Relaxed point defects in Ta3Al2N (P4132)

Each is one defect in a periodic cell, named by the atoms that it adds and removes. Nearby atoms may have rearranged, and its site needn't be the most stable one. Unless it was free, the lattice is the bulk crystal's, which may come from another functional.

One interstitial N atom (Al32N17Ta48), relaxed in r2SCAN with the lattice free:
97
Lattice="-7.0208 -7.0208 -7.0208 -7.0208 -7.0208 7.0209 -7.0209 7.0208 7.0208" pbc="T T T"
Ta -8.457 -7.328 -4.421
Ta -6.147 -5.59 -3.833
Ta -9.648 -4.937 -3.192
N -7.918 -6.162 -2.641
Ta -4.966 -3.202 -2.65
Al -9.279 -9.275 -2.26
Al -9.273 -2.261 -2.259
Ta -7.344 -4.398 -1.451
Al -11.777 -5.777 -1.257
N -6.157 -2.658 -0.909
Ta -9.083 -6.7 -0.849
Al -10.026 -4.013 -0.505
Ta -11.416 -8.467 -0.331
Ta -11.434 -1.439 -0.311
Ta -4.5 -1.399 -0.269
Ta -7.862 -2.065 0.316
Al -13.529 -6.527 0.499
Al -6.514 -6.511 0.489
Al -6.524 0.504 0.505
Ta -12.607 -10.849 0.866
N -9.676 -7.925 0.856
Ta -12.577 -3.844 0.898
Ta -5.571 -3.825 0.866
N -9.654 -0.9 0.854
N -2.686 -0.908 0.869
Al -8.27 -4.759 1.239
Al -15.272 -4.767 1.264
Ta -10.843 -6.15 1.442
Ta -10.846 0.871 1.426
Ta -3.841 0.903 1.457
Ta -10.219 -9.666 2.047
Ta -10.205 -2.63 2.079
Ta -3.178 -2.627 2.058
Al -12.793 -8.285 2.248
Al -12.785 -1.259 2.255
Al -5.774 -1.252 2.257
Ta -8.417 -7.286 2.513
Ta -15.474 -7.338 2.636
N -11.387 -4.39 2.641
N -4.372 -4.37 2.626
Ta -8.464 -0.326 2.618
N -4.387 2.646 2.646
Al -14.548 -10.035 2.999
Al -14.536 -3.009 3.037
Al -7.518 -3.008 3.003
Ta -13.145 -5.588 3.207
Ta -6.115 -5.559 3.172
Ta -6.147 1.447 3.191
Ta -9.645 -4.958 3.835
Ta -16.668 -4.948 3.828
Ta -9.663 2.051 3.814
Al -18.018 -7.519 4.007
Al -11.067 -7.516 4.009
Al -11.035 -0.509 4.002
Al -4.01 -0.5 4.008
N -7.926 -6.147 4.327
N -14.915 -6.135 4.389
Ta -11.966 -3.188 4.387
Ta -4.934 -3.187 4.386
N -7.922 0.861 4.358
Ta -4.955 3.84 4.389
Al -9.272 -2.255 4.755
Ta -13.737 -7.895 4.942
Ta -13.722 -0.868 4.953
Ta -6.697 -0.844 4.951
Ta -14.356 -4.38 5.581
Ta -7.324 -4.416 5.577
Ta -7.282 2.517 5.617
Al -18.8 -5.767 5.757
Al -11.785 -5.752 5.783
Al -11.786 1.245 5.752
Ta -16.102 -6.704 6.149
N -13.153 -2.627 6.14
N -6.159 -2.637 6.116
Ta -9.092 0.301 6.142
N -6.144 4.331 6.108
Ta -9.118 -6.636 6.219
Al -17.053 -4.018 6.507
Al -10.027 -3.979 6.518
Al -10.025 2.972 6.521
Ta -11.398 -1.435 6.699
Ta -14.912 -2.074 7.317
Ta -7.885 -2.064 7.333
Ta -7.815 4.921 7.401
Al -20.543 -6.505 7.532
Ta -12.606 -3.809 7.91
N -9.645 -0.876 7.902
Al -15.303 -4.768 8.261
Al -8.277 -4.762 8.27
Ta -10.827 0.893 8.449
Ta -10.206 -2.63 9.089
Al -12.77 -1.233 9.27
N -18.437 -4.399 9.638
Al -14.534 -3.007 9.988
Al -16.448 -2.409 11.628
Ta -13.654 -0.797 11.937
N -15.426 -1.387 12.65
